Relaxed structures: Fm-3m CaF2(110) on Ia-3 Gd2O3(110)

4 cells of CaF2(110) on 1 of Gd2O3(110), with [1-11] along [1-1-1]; the film is strained by −1.3% and −1.3% in the plane and +1.2% along its normal. The learned potential PET-MAD placed the film on the substrate, for up to three pairs of terminations. DFT then relaxed up to 6 Å on each side of the interface, with the rest of the substrate held and the rest of the film rigid, and the same atoms of each slab alone.

The strained slab of Fm-3m CaF2(110) alone (40 Ca and 80 F atoms), relaxed in r2SCAN+rVV10:
120
Lattice="9.281 0 0 -3.0936 8.7502 0 0 0 30.72" pbc="T T F"
F 2.323 0.012 6.624
F 3.815 2.121 6.625
F -0.77 2.2 6.624
F 0.721 4.308 6.625
F 5.417 4.387 6.623
F 6.909 6.496 6.625
F 2.324 6.575 6.624
F 3.814 8.683 6.625
Ca 1.522 2.16 6.789
Ca 7.709 4.348 6.789
Ca 4.616 6.535 6.789
Ca 1.522 8.723 6.789
Ca 7.709 1.067 8.5
Ca 4.616 3.254 8.5
Ca 1.522 5.441 8.501
Ca -1.572 7.629 8.501
F 0.751 1.07 8.596
F 5.387 1.063 8.596
F 2.293 3.251 8.596
F 6.938 3.257 8.595
F -0.8 5.439 8.596
F 3.845 5.445 8.595
F 0.751 7.632 8.596
F 5.387 7.626 8.596
Ca 1.521 2.16 10.534
F 3.848 2.17 10.503
F 8.476 2.151 10.503
F 5.382 4.339 10.503
Ca 7.709 4.348 10.534
F 0.755 4.357 10.503
F 2.288 6.526 10.503
Ca 4.615 6.535 10.534
F 6.942 6.545 10.503
F -0.805 8.714 10.503
Ca 1.522 8.723 10.534
F 3.848 8.732 10.503
F 0.754 1.076 12.448
F 5.382 1.058 12.448
Ca 7.708 1.067 12.448
F 2.288 3.245 12.448
Ca 4.614 3.254 12.448
F 6.941 3.264 12.448
F -0.805 5.433 12.448
Ca 1.521 5.442 12.448
F 3.847 5.451 12.448
Ca -1.573 7.629 12.448
F 0.754 7.639 12.448
F 5.382 7.621 12.448
Ca 1.521 2.16 14.39
F 3.847 2.17 14.39
F 8.476 2.152 14.39
F 5.382 4.339 14.39
Ca 7.708 4.348 14.39
F 0.754 4.357 14.39
F 2.288 6.527 14.39
Ca 4.614 6.535 14.39
F 6.941 6.545 14.39
F -0.805 8.714 14.39
Ca 1.521 8.723 14.39
F 3.847 8.733 14.39
F 0.754 1.076 16.331
F 5.382 1.058 16.332
Ca 7.708 1.067 16.332
F 2.288 3.245 16.332
Ca 4.614 3.254 16.332
F 6.941 3.264 16.331
F -0.805 5.433 16.332
Ca 1.521 5.442 16.332
F 3.847 5.451 16.331
Ca -1.573 7.629 16.332
F 0.754 7.639 16.331
F 5.382 7.621 16.332
Ca 1.521 2.16 18.274
F 3.847 2.17 18.273
F 8.476 2.152 18.274
F 5.382 4.339 18.274
Ca 7.708 4.348 18.274
F 0.754 4.357 18.273
F 2.288 6.527 18.274
Ca 4.614 6.535 18.274
F 6.941 6.545 18.273
F -0.805 8.714 18.274
Ca 1.521 8.723 18.274
F 3.847 8.733 18.273
F 0.756 1.078 20.226
F 5.382 1.056 20.226
Ca 7.709 1.066 20.195
F 2.288 3.244 20.226
Ca 4.615 3.254 20.195
F 6.944 3.266 20.226
F -0.805 5.432 20.226
Ca 1.521 5.441 20.195
F 3.85 5.453 20.226
Ca -1.573 7.629 20.195
F 0.756 7.641 20.226
F 5.382 7.619 20.226
F 3.845 2.163 22.137
F 8.481 2.156 22.135
F 5.388 4.343 22.135
F 0.751 4.35 22.137
F 2.294 6.531 22.135
F 6.938 6.538 22.137
F -0.8 8.718 22.135
F 3.845 8.725 22.137
Ca 1.522 2.158 22.236
Ca 7.709 4.346 22.236
Ca 4.615 6.533 22.236
Ca 1.522 8.721 22.236
Ca 7.71 1.064 23.938
Ca 4.616 3.252 23.938
Ca 1.523 5.439 23.938
Ca -1.571 7.627 23.938
F 0.719 1.023 24.116
F 5.421 1.107 24.124
F 6.907 3.21 24.116
F 2.327 3.295 24.124
F 3.813 5.398 24.116
F -0.767 5.483 24.124
F 0.719 7.585 24.116
F 5.421 7.67 24.124

The interface (40 Ca, 80 F, 40 Gd and 60 O atoms), relaxed in r2SCAN+rVV10:
220
Lattice="9.281 0 0 -3.0936 8.7502 0 0 0 50.4" pbc="T T F"
O 5.227 0.868 6.998
O 5.501 8.121 7.038
Gd 1.771 5.185 7.07
O 3.972 5.198 7.116
O -0.416 5.6 7.228
Gd 4.447 2.975 7.265
O 2.098 3.131 7.342
Gd -1.784 7.336 7.269
Gd 7.387 1.198 7.421
O 6.569 3.303 7.404
Gd 4.451 6.703 8.617
O -0.764 8.646 8.597
O 2.084 6.516 8.739
O -0.491 2.303 8.89
Gd -1.507 4.33 8.854
Gd 1.518 8.736 8.918
O 6.686 6.398 9.025
Gd 1.705 2.024 9.198
O 6.862 0.111 9.263
O 4.056 2.179 9.265
O 4.108 5.671 10.639
Gd -1.333 7.495 10.62
O 6.68 3.291 10.661
Gd 7.919 1.392 10.827
O -0.475 5.331 10.75
Gd 1.743 5.739 10.836
O 2.074 3.516 10.898
O 0.865 0.794 10.999
O 0.834 7.917 10.983
Gd 4.456 3.443 11.057
O 3.95 8.743 12.347
Gd 7.54 4.512 12.429
O -2.355 6.801 12.442
O 3.833 1.873 12.572
Gd 1.547 2.188 12.666
Gd 4.641 6.563 12.666
O -0.739 2.502 12.761
O 2.355 6.324 12.892
Gd 1.741 8.613 12.904
O 5.331 4.383 12.986
Gd 7.928 0.957 14.323
O 2.238 3.554 14.395
O -0.856 5.189 14.408
O 1.01 0.875 14.489
Gd 4.447 3.007 14.561
Gd -1.741 7.382 14.561
O 0.489 7.807 14.633
O 5.699 1.107 14.727
O 5.177 7.485 14.714
Gd 1.353 5.606 14.799
O 5.448 4.3 16.136
O 8.271 2.14 16.23
Gd 1.353 2.325 16.218
O 2.605 6.7 16.361
Gd 4.641 0 16.455
O 3.582 2.05 16.55
Gd -1.547 4.375 16.455
Gd 4.835 6.426 16.693
O -2.083 6.61 16.68
O 0.739 4.45 16.775
Gd 4.835 3.144 18.112
O 1.01 1.265 18.197
O 0.489 7.643 18.184
O 5.699 0.943 18.278
Gd 7.928 1.368 18.35
Gd 1.741 5.743 18.35
O 5.177 7.875 18.422
O 7.043 3.562 18.503
O 3.95 5.196 18.516
Gd -1.741 7.794 18.587
O 0.858 4.385 19.924
Gd 4.429 0.14 20.011
O 3.816 2.424 19.998
Gd 1.538 2.196 20.218
O 6.937 6.246 20.162
Gd 4.649 6.559 20.26
O 2.364 6.891 20.339
O 8.541 1.951 20.456
Gd -1.335 4.235 20.459
O 2.22 0.01 20.585
Gd 1.772 5.379 21.933
O 5.263 0.815 22.008
O 5.339 7.903 22.006
Gd 4.424 3.024 22.11
O 4.096 5.27 22.089
O 6.672 3.421 22.202
Gd -1.744 7.357 22.184
O 2.046 3.126 22.258
O -0.472 5.447 22.314
Gd 7.51 1.203 22.366
O -0.814 8.659 23.809
Gd -1.532 4.343 23.921
O 2.083 6.499 23.887
Gd 4.466 6.745 23.868
O -0.528 2.284 23.959
Gd 4.654 0.041 24.103
Gd 1.714 2.003 24.139
O 6.653 6.26 24.056
O 6.871 0.063 24.189
O 4.002 2.282 24.163
F -0.577 5.316 25.828
F 3.981 5.428 25.831
Ca -1.613 7.529 25.777
Ca 7.767 1.127 25.928
F 2.144 3.369 25.946
F 6.828 3.391 25.869
Ca 1.658 5.63 25.986
F 5.374 7.671 26.025
F 0.861 1.015 26.087
Ca 4.565 3.224 26.104
F 0.718 7.719 26.075
F 5.382 1.083 26.16
F -2.238 6.551 27.838
F 8.482 2.239 27.886
Ca -1.521 4.396 27.911
F 2.394 6.58 27.905
Ca 4.704 6.605 27.919
F 2.333 0.027 28.023
Ca 4.629 0.014 28.003
F 6.989 0.03 27.983
Ca 1.505 2.19 27.985
F 3.8 2.244 27.976
F 0.801 4.436 27.957
F 5.417 4.392 27.957
F 0.75 1.129 29.886
F 5.399 1.125 29.888
Ca 7.729 1.112 29.866
F 2.313 3.294 29.897
Ca 4.645 3.318 29.891
F 6.979 3.309 29.86
F -0.782 5.476 29.864
Ca 1.561 5.48 29.876
F 3.881 5.504 29.871
F 5.447 7.647 29.857
Ca -1.529 7.67 29.854
F 0.808 7.652 29.897
F 2.321 0.01 31.81
Ca 4.648 0.019 31.81
F 6.974 0.029 31.809
F -0.772 2.198 31.81
Ca 1.554 2.207 31.81
F 3.88 2.216 31.809
Ca -1.54 4.394 31.81
F 0.787 4.404 31.809
F 5.415 4.386 31.81
F -2.307 6.591 31.809
F 2.322 6.573 31.81
Ca 4.648 6.582 31.81
F 0.787 1.123 33.751
F 5.415 1.104 33.752
Ca 7.741 1.113 33.751
F 2.321 3.292 33.752
Ca 4.648 3.3 33.751
F 6.974 3.31 33.751
F -0.772 5.479 33.752
Ca 1.554 5.488 33.751
F 3.88 5.498 33.751
Ca -1.54 7.676 33.751
F 0.787 7.685 33.751
F 5.415 7.667 33.752
F 2.321 0.01 35.694
Ca 4.648 0.019 35.693
F 6.974 0.029 35.693
F -0.772 2.198 35.694
Ca 1.554 2.207 35.693
F 3.88 2.216 35.693
Ca -1.54 4.394 35.693
F 0.787 4.404 35.693
F 5.415 4.386 35.694
F -2.307 6.591 35.693
F 2.322 6.573 35.694
Ca 4.648 6.582 35.693
F 0.787 1.123 37.635
F 5.415 1.104 37.636
Ca 7.741 1.113 37.635
F 2.321 3.292 37.636
Ca 4.648 3.3 37.635
F 6.974 3.31 37.635
F -0.772 5.479 37.636
Ca 1.554 5.488 37.635
F 3.88 5.498 37.635
Ca -1.54 7.676 37.635
F 0.787 7.685 37.635
F 5.415 7.667 37.636
F 2.321 0.009 39.588
Ca 4.648 0.019 39.557
F 6.977 0.031 39.587
F -0.772 2.197 39.588
Ca 1.554 2.206 39.557
F 3.883 2.218 39.587
Ca -1.539 4.394 39.557
F 0.79 4.406 39.587
F 5.415 4.384 39.588
F -2.304 6.593 39.587
F 2.321 6.572 39.588
Ca 4.648 6.582 39.557
F 0.784 1.115 41.499
F 5.421 1.108 41.497
F 2.327 3.296 41.497
F 6.971 3.303 41.499
F -0.767 5.483 41.497
F 3.878 5.49 41.499
F 0.784 7.678 41.499
F 5.421 7.671 41.497
Ca 7.742 1.111 41.598
Ca 4.649 3.298 41.598
Ca 1.555 5.486 41.598
Ca -1.539 7.673 41.598
Ca 4.649 0.017 43.3
Ca 1.556 2.205 43.3
Ca -1.538 4.392 43.3
Ca 4.649 6.58 43.3
F 2.36 0.06 43.486
F -0.733 2.248 43.486
F 3.846 2.163 43.478
F 0.752 4.35 43.478
F 5.454 4.435 43.486
F 6.94 6.538 43.478
F 2.36 6.623 43.486
F 3.846 8.725 43.478
